Relaxed structures from a DFT study of a free-standing 2.9 nm thick (110) film of Mo (Im-3m); 13 atomic layers

They can include metastable forms, forms that only their symmetry keeps from distorting, and reference structures, such as a clean host or a free molecule. Many lattices were held, and may come from another functional.

A film (13 Mo atoms), relaxed in PBEsol:
13
Lattice="2.7315 0 0 -0.9105 2.5753 0 0 0 41.8" pbc="T T F"
Mo 0 0 7.811
Mo 0.911 1.288 9.899
Mo 0 0 12.108
Mo 0.911 1.288 14.309
Mo 0 0 16.501
Mo 0.911 1.288 18.704
Mo 0 0 20.9
Mo 0.911 1.288 23.096
Mo 0 0 25.299
Mo 0.911 1.288 27.491
Mo 0 0 29.692
Mo 0.911 1.288 31.901
Mo 0 0 33.989

A film (13 Mo atoms), relaxed in r2SCAN:
13
Lattice="2.7315 0 0 -0.9105 2.5753 0 0 0 41.8" pbc="T T F"
Mo 0 0 7.621
Mo 0.911 1.288 9.745
Mo 0 0 11.988
Mo 0.911 1.288 14.22
Mo 0 0 16.445
Mo 0.911 1.288 18.672
Mo 0 0 20.9
Mo 0.911 1.288 23.128
Mo 0 0 25.355
Mo 0.911 1.288 27.58
Mo 0 0 29.812
Mo 0.911 1.288 32.055
Mo 0 0 34.179
